Relaxed crystal structures

TlSn4Se8 (R-3m), relaxed in r2SCAN+rVV10:
{"group": "R-3m", "cell": {"a": 7.74, "c": 22.837}, "sites": [["Tl", "3a", 0, 0, 0], ["Sn", "3b", 0, 0, 0.5], ["Sn", "9d", 0.5, 0, 0.5], ["Se", "6c", 0, 0, 0.2358], ["Se", "18h", 0.1643, 0.8357, 0.5692]]}

PdSnSe2 (Imma), relaxed in r2SCAN+rVV10:
{"group": "Imma", "cell": {"a": 12.206, "b": 6.69, "c": 4.679}, "sites": [["Pd", "4c", 0.25, 0.25, 0.25], ["Sn", "4e", 0, 0.25, 0.8365], ["Se", "8f", 0.3596, 0, 0]]}

AgSn4Se8 (R-3m), relaxed in r2SCAN+rVV10:
{"group": "R-3m", "cell": {"a": 7.74, "c": 19.505}, "sites": [["Ag", "3a", 0, 0, 0], ["Sn", "3b", 0, 0, 0.5], ["Sn", "9d", 0.5, 0, 0.5], ["Se", "6c", 0, 0, 0.2474], ["Se", "18h", 0.1642, 0.8358, 0.0848]]}
